Relaxed structures: amorphous Fe63B16Al15Cr6

A learned potential made each cell by melting and quenching, and DFT then relaxed it at 0 K.

A cell of the glass, with its volume free (Al15B15Cr6Fe62), relaxed in r2SCAN:
98
Lattice="10.3429 0 0 0 10.3429 0 0 0 10.3429" pbc="T T T"
Fe 10.038 1.495 0.003
B 6.562 4.535 0.106
Fe 8.668 3.685 0.165
Fe 10.22 7.633 0.342
Al 2.404 8.075 0.306
Fe 6.55 2.285 0.431
Fe 2.471 3.44 0.435
Fe 8.095 6.083 0.419
Cr 4.315 1.539 0.509
Fe 0.867 5.428 0.515
B 8.127 0.596 0.731
Al 1.853 0.502 0.949
B 5.729 8.666 0.879
Fe 5.372 6.467 1.023
Fe 7.764 8.616 1.14
Fe 9.989 9.787 1.358
Fe 4.645 4.003 1.458
Fe 4.071 9.677 1.517
Al 0.547 3.003 1.734
Fe 2.866 5.782 1.761
Fe 6.349 0.322 1.85
Fe 6.942 3.969 2.139
Fe 9.272 4.826 2.236
Fe 8.756 1.953 2.251
B 5.439 2.188 2.41
Fe 9.451 7.403 2.528
Fe 1.409 8.358 2.456
Fe 3.2 1.781 2.574
Al 7.166 6.326 2.758
Fe 2.32 3.94 3.132
Al 3.811 7.682 3.051
Fe 6.159 8.6 3.146
Fe 0.605 0.91 3.173
Cr 8.395 10.002 3.205
Fe 4.614 5.363 3.46
Cr 0.926 6.007 3.478
B 8.332 3.415 3.749
Fe 5.025 0.513 3.887
Fe 7.011 1.847 3.875
Al 2.663 9.895 3.962
Fe 0.001 3.372 4.137
Fe 4.532 3.016 4.198
Fe 0.153 8.765 4.398
Fe 6.579 4.261 4.523
Fe 8.808 5.365 4.524
Al 8.153 7.946 4.686
Al 2.184 2.043 4.931
Fe 6.199 6.584 5.001
B 4.245 6.634 5.06
Al 9.3 1.114 5.216
Fe 2.342 7.478 5.201
Fe 4.725 8.674 5.29
Al 3.046 4.794 5.522
Fe 6.857 9.972 5.524
Fe 0.665 5.503 5.845
Fe 3.87 0.519 6.025
Al 5.879 2.029 6.038
Fe 1.111 10.187 5.998
Fe 8.134 3.194 6.058
B 7.537 5.337 6.265
Fe 0.55 3.044 6.514
Fe 9.092 6.681 6.497
Cr 5.596 4.59 6.722
Cr 9.098 9.29 6.731
B 9.283 4.661 6.786
Fe 3.668 2.852 6.965
Fe 0.643 7.895 6.985
Fe 4.442 6.922 7.12
Fe 6.816 7.368 7.074
Al 2.919 8.866 7.337
Fe 7.547 0.917 7.532
Fe 2.188 6.27 7.526
Fe 5.405 9.5 7.55
Fe 2.152 1.093 7.646
Fe 9.92 0.994 7.751
B 3.813 5 7.753
B 7.414 9.205 7.978
Fe 4.988 1.411 8.312
Fe 9.435 3.173 8.327
Fe 1.967 3.917 8.327
Al 6.908 3.127 8.44
Fe 7.852 5.35 8.381
Fe 10.339 5.443 8.507
Cr 9.041 7.639 8.659
B 1.124 2.166 9.039
B 1.05 7.179 9.035
Al 0.814 9.562 9.016
Fe 5.615 5.733 9.058
B 3.01 2.06 9.165
Al 4.512 3.643 9.339
Fe 4.48 8.095 9.406
Fe 8.737 9.844 9.424
Fe 3.435 10.24 9.394
B 8.191 1.578 9.451
Fe 6.771 7.831 9.456
Fe 3.203 5.884 9.671
Fe 6.341 10.242 9.802
B 0.44 3.572 9.859

A cell of the glass, with its volume free (Al15B17Cr6Fe64), relaxed in r2SCAN:
102
Lattice="10.4435 0 0 0 10.4435 0 0 0 10.4435" pbc="T T T"
Al 9.734 4.878 0.237
Fe 8.509 7.161 0.229
Fe 3.403 2.509 0.444
Fe 7.202 4.886 0.399
Fe 0.235 8.503 0.447
Fe 9.892 0.654 0.495
Fe 5.496 0.632 0.601
B 8.77 9.299 0.633
Fe 6.733 8.941 0.839
Al 2.097 4.732 0.89
B 2.165 7.277 0.95
B 1.255 10.22 0.99
B 9.891 2.553 1.241
Fe 3.302 0.135 1.432
Cr 6.089 2.819 1.359
Fe 4.354 7.907 1.367
Al 4.759 5.136 1.639
Fe 1.323 1.705 1.799
Fe 6.645 6.837 1.84
Al 7.711 0.621 1.948
B 8.5 5.791 1.954
Cr 0.324 6.507 1.958
B 5.13 9.702 2.046
Fe 8.529 3.69 2.193
Fe 1.921 8.786 2.3
Fe 8.736 8.014 2.476
Fe 0.411 3.87 2.584
Cr 10.233 9.742 2.752
Al 2.946 3.096 2.932
Al 2.809 6.527 2.95
Fe 5.195 0.972 3.235
Fe 9.707 1.599 3.209
B 5.231 3.227 3.338
Fe 6.678 4.814 3.257
Fe 6.368 8.957 3.495
Fe 5.071 6.8 3.608
Fe 3.886 8.966 3.561
Fe 2.539 0.579 3.825
Cr 7.284 2.444 3.78
Cr 9.393 5.59 4.002
B 9.209 3.406 4.177
Fe 4.125 4.733 4.347
Al 7.386 6.92 4.28
Al 0.868 7.601 4.345
Fe 8.011 0.141 4.444
Fe 1.484 5.103 4.362
Fe 1.047 2.509 4.738
B 5.859 3.641 4.919
Fe 9.083 8.478 4.944
Fe 4.143 2.298 4.965
Fe 0.281 10.357 5.075
B 4.991 8.15 5.181
Fe 4.821 10.303 5.448
Fe 3.228 6.742 5.562
Al 2.587 9.204 5.743
Fe 6.503 1.688 5.834
Fe 9.126 2.078 5.81
Fe 7.689 4.094 5.802
Fe 10.223 4.357 5.849
Cr 5.778 5.805 5.854
Fe 6.951 8.528 6.087
Fe 2.472 1.213 6.263
Al 2.743 4.038 6.289
B 0.336 1.193 6.619
Fe 8.326 6.322 6.647
Fe 0.38 8.153 6.704
B 4.574 1.412 6.892
Fe 5.197 3.463 6.948
Fe 8.765 10.377 6.871
Fe 1.086 5.82 7.095
B 8.836 8.318 7.079
Fe 4.934 8.124 7.247
Fe 0.917 2.931 7.5
Al 6.203 10.366 7.546
Fe 4.279 5.753 7.746
B 6.406 6.615 7.781
Fe 1.184 10.121 7.769
Fe 7.599 2.286 7.864
Al 2.637 7.659 7.916
Fe 3.674 10.286 7.915
Fe 9.329 4.248 8.199
Fe 6.835 4.58 8.152
Fe 3.198 2.291 8.382
Fe 9.705 6.945 8.513
Fe 9.844 1.41 8.559
Fe 7.369 8.307 8.562
Fe 2.33 4.54 8.819
B 7.798 6.194 8.931
B 0.828 8.334 8.879
Fe 5.516 1.851 9.016
Fe 9.504 9.321 8.958
Al 4.832 4.181 9.588
Al 4.964 9.007 9.594
Al 7.617 0.368 9.689
B 3.809 0.645 9.845
Fe 1.734 0.852 9.753
Fe 1.12 6.441 9.783
Fe 5.902 6.655 9.847
Fe 0.731 2.977 9.994
Fe 3.537 6.49 9.988
Fe 2.486 8.966 10.079
Fe 8.379 2.733 10.184

A cell of the glass, with its volume free (Al15B15Cr6Fe62), relaxed in r2SCAN:
98
Lattice="10.3817 0 0 0 10.3817 0 0 0 10.3817" pbc="T T T"
Fe 0.834 2.831 0.018
Cr 9.422 5.293 0.039
Fe 8.275 0.232 0.113
Al 4.338 8.647 0.122
Fe 8.666 2.723 0.323
Fe 3.171 4.076 0.329
Fe 0.816 7.039 0.321
Cr 7.059 4.981 0.621
Fe 6.726 7.681 0.709
Fe 1.925 9.098 0.65
Al 5.846 0.297 0.909
B 2.561 5.868 0.922
Cr 4.781 6.222 1.048
B 9.94 1.198 1.105
B 5.031 4.068 1.084
Fe 6.577 2.552 1.593
Fe 10.032 9.496 1.618
B 2.059 3.139 1.745
Fe 1.641 1.084 1.79
Fe 0.95 5.001 2.01
Fe 3.57 10.116 2.063
Cr 4.142 2.31 2.223
Fe 9.418 6.92 2.179
Fe 2.87 7.479 2.229
B 0.853 7.947 2.165
Fe 10.31 2.809 2.408
Fe 5.324 8.594 2.382
Al 7.754 9.062 2.412
Fe 8.353 4.059 2.508
Fe 8.277 1.195 2.612
Cr 3.387 4.776 2.742
B 10.304 0.669 2.811
Fe 5.884 4.521 2.88
Fe 7.154 6.627 2.896
Fe 1.399 9.456 3.435
Al 5.482 0.341 3.639
Al 4.876 6.675 3.61
Fe 1.943 3.042 3.794
Fe 6.573 2.567 3.981
Fe 0.719 7.04 3.997
Fe 2.973 0.789 4.148
B 1.697 5.123 4.062
Fe 9.319 9.83 4.236
Fe 10.021 4.859 4.292
Fe 3.733 8.837 4.446
Fe 0.567 1.343 4.556
Fe 6.63 8.635 4.643
Fe 8.914 2.684 4.737
Fe 7.516 4.835 4.659
Fe 4.366 2.538 4.934
Al 8.793 7.127 4.878
Fe 2.924 6.496 4.951
Fe 5.08 4.79 5.192
B 6.654 6.578 5.193
B 1.823 8.282 5.182
Fe 7.223 0.613 5.341
B 2.23 2.019 5.698
Fe 2.748 4.129 5.756
Fe 4.985 7.297 6.012
B 8.338 9.309 5.989
Fe 1.851 10.174 6.149
Fe 0.493 3.253 6.215
Fe 0.032 8.588 6.215
Fe 6.992 3.035 6.287
Fe 9.411 0.804 6.415
B 5.607 1.463 6.459
Fe 8.849 4.889 6.59
Al 1.057 5.9 6.576
Al 5.124 9.655 6.608
Fe 7.307 7.802 6.94
B 8.934 2.863 7.042
Fe 2.823 7.968 6.971
Fe 3.614 1.348 7.067
Fe 6.425 5.451 7.072
Fe 3.755 5.686 7.246
Fe 4.97 3.291 7.487
B 0.417 10.236 7.741
Fe 1.396 1.682 7.829
Al 9.453 6.786 8.064
Fe 8.905 9.481 8.067
Al 7.21 1.306 8.152
Al 2.485 3.849 8.4
Fe 5.018 7.496 8.411
Fe 9.568 1.7 8.638
Fe 7.533 3.872 8.638
Cr 10.198 4.11 8.553
Fe 0.866 8.317 8.598
Al 2.714 9.883 8.607
Fe 4.948 0.524 8.883
Fe 7.235 6.534 9.072
Al 6.7 9.133 9.061
Al 5.085 5.053 9.25
Fe 2.858 6.807 9.4
Fe 0.476 0.183 9.857
Fe 5.574 2.62 9.857
Fe 3.001 1.587 10.016
B 1.33 5.045 10.169
Al 9.039 8.154 10.219

A cell of the glass, with its volume free (Al15B17Cr6Fe64), relaxed in r2SCAN:
102
Lattice="10.4685 0 0 0 10.4685 0 0 0 10.4685" pbc="T T T"
Fe 10.145 0.556 0.102
Al 1.751 1.935 0.312
Fe 1.878 9.929 0.268
Fe 9.71 7.128 0.417
Fe 1.773 7.409 0.439
Cr 4.124 8.832 0.437
B 5.848 2.457 0.541
Fe 5.79 6.434 0.825
B 7.72 7.492 0.754
B 5.416 4.207 0.858
Cr 3.522 5.32 1.014
Fe 9.904 4.863 1.142
Fe 3.86 0.907 1.283
Fe 0.01 9.066 1.486
Fe 9.887 2.536 1.566
Fe 7.324 3.728 1.588
Fe 6.405 8.885 1.632
Fe 6.172 0.994 1.97
Al 8.557 0.323 2.161
Fe 8.037 6.046 2.314
B 2.393 6.768 2.31
Fe 0.754 0.618 2.358
Fe 4.757 2.976 2.384
B 4.676 9.805 2.513
Fe 1.418 4.704 2.628
Fe 0.333 6.869 2.632
Fe 4.452 7.584 2.596
Fe 8.545 8.341 2.64
Al 2.364 9.13 2.643
Al 2.384 2.29 2.858
Fe 5.533 5.171 2.864
B 3.476 5.777 3.116
Al 9.357 4.088 3.503
Fe 4.312 0.976 3.84
Fe 6.36 9.974 3.8
Cr 7.056 2.203 3.941
Fe 6.638 7.449 3.891
Fe 3.321 4.088 4.152
Fe 0.215 8.985 4.187
Al 9.68 1.307 4.415
Fe 2.199 6.991 4.424
Fe 9.26 6.912 4.472
Fe 4.094 9.045 4.486
Fe 1.75 0.375 4.578
Al 7.133 5.151 4.759
Fe 1.091 2.805 4.856
Al 4.617 6.35 4.892
Al 0.684 5.159 5.135
B 2.218 8.925 5.072
Al 8.262 9.315 5.107
Fe 5.333 3.491 5.264
Fe 3.288 2.083 5.691
Fe 8.532 3.388 5.77
Fe 5.576 0.503 5.906
B 8.955 5.422 5.886
Fe 5.765 8.487 5.975
Fe 7.948 1.188 6.332
Fe 7.708 7.142 6.27
B 1.404 1.202 6.389
Fe 3.104 4.794 6.41
Fe 10.102 10.32 6.521
B 1.719 6.409 6.554
Fe 1.03 8.398 6.641
Fe 2.882 10.226 6.649
Fe 3.491 7.577 6.732
B 9.316 8.381 6.911
Fe 10.375 2.399 6.987
B 6.652 3.484 7.048
B 9.658 4.39 7.126
Cr 5.502 5.492 7.077
Fe 10.131 6.522 7.123
B 4.251 1.094 7.367
Fe 4.656 3.063 7.521
Fe 7.795 5.23 7.636
Fe 7.512 9.462 7.631
Fe 1.118 4.548 7.662
B 6.255 7.474 7.788
Cr 4.966 9.457 8.114
Al 2.322 2.572 8.15
Al 6.341 1.406 8.28
Cr 8.343 3.035 8.27
Fe 1.122 0.449 8.422
Fe 8.961 0.672 8.532
Fe 1.775 6.635 8.592
Fe 8.374 7.356 8.747
Fe 2.563 8.893 8.747
Al 3.606 4.849 8.822
B 6.211 6.161 8.975
Fe 4.258 7.146 9.07
Al 0.02 8.766 9.099
Al 9.874 5.267 9.197
Fe 3.58 0.686 9.264
Fe 6.227 3.867 9.327
Fe 10.332 2.739 9.48
Fe 6.363 8.164 9.731
Fe 5.956 0.085 10.308
Fe 3.98 2.937 10.296
Fe 1.557 4.456 10.307
Fe 7.715 5.56 10.312
B 8.64 3.634 10.399
Fe 8.283 9.413 10.439
Fe 7.817 1.733 10.462
